Relaxed surfaces of TaPd2 (Cmcm)

Miller indices refer to the conventional cell with roughly a = 8.4 Å, b = 4.8 Å, c = 4.7 Å. A slab's termination, or an adsorbate's site, needn't be the most stable one. Unless it was free, the lattice is the bulk crystal's, which may come from another functional.

A (001) slab (12 Pd and 6 Ta atoms, net moment 1.2 μB), relaxed in r2SCAN:
18
Lattice="4.8133 0 0 2.4067 4.2037 0 0 0 26.5165" pbc="T T F"
Ta 1.344 0 7.509
Pd 3.775 1.363 7.469
Pd 6.182 2.841 7.469
Ta 3.581 0 9.766
Pd 1.109 1.356 9.751
Pd 3.516 2.848 9.751
Ta 1.458 0 12.149
Pd 3.948 1.395 12.079
Pd 6.354 2.809 12.079
Ta 3.356 0 14.367
Pd 0.866 1.395 14.437
Pd 3.272 2.809 14.437
Ta 1.232 0 16.751
Pd 3.704 1.356 16.765
Pd 6.111 2.848 16.765
Ta 3.469 0 19.007
Pd 1.038 1.363 19.047
Pd 3.445 2.841 19.047

A (100) slab (12 Pd and 6 Ta atoms, net moment 3.5 μB), relaxed in r2SCAN:
18
Lattice="4.6466 0 0 0 4.8133 0 0 0 26.0809" pbc="T T F"
Pd 1.162 1.465 7.471
Pd 3.485 3.349 7.471
Ta 3.485 1.028 8.867
Ta 1.162 3.785 8.867
Pd 1.162 1.489 10.244
Pd 3.485 3.324 10.244
Pd 3.485 0.921 11.646
Pd 1.162 3.892 11.646
Ta 1.162 1.401 13.04
Ta 3.485 3.412 13.04
Pd 3.485 0.921 14.435
Pd 1.162 3.892 14.435
Pd 1.162 1.489 15.837
Pd 3.485 3.324 15.837
Ta 3.485 1.028 17.214
Ta 1.162 3.785 17.214
Pd 1.162 1.465 18.61
Pd 3.485 3.349 18.61

A (110) slab (12 Pd and 6 Ta atoms, net moment 1.7 μB), relaxed in r2SCAN:
18
Lattice="4.6466 0 0 0 4.8439 0 0 0 26.2398" pbc="T T F"
Pd 1.162 3.158 7.483
Ta 3.485 1.814 7.937
Pd 1.162 0.781 8.785
Pd 3.485 4.151 9.012
Ta 1.162 3.156 10.119
Pd 3.485 1.724 10.449
Pd 1.162 0.738 11.615
Ta 3.485 4.155 11.938
Pd 1.162 3.176 12.997
Pd 3.485 1.668 13.243
Ta 1.162 0.688 14.302
Pd 3.485 4.106 14.624
Pd 1.162 3.12 15.791
Ta 3.485 1.688 16.121
Pd 1.162 0.693 17.228
Pd 3.485 4.063 17.454
Ta 1.162 3.03 18.302
Pd 3.485 1.686 18.757
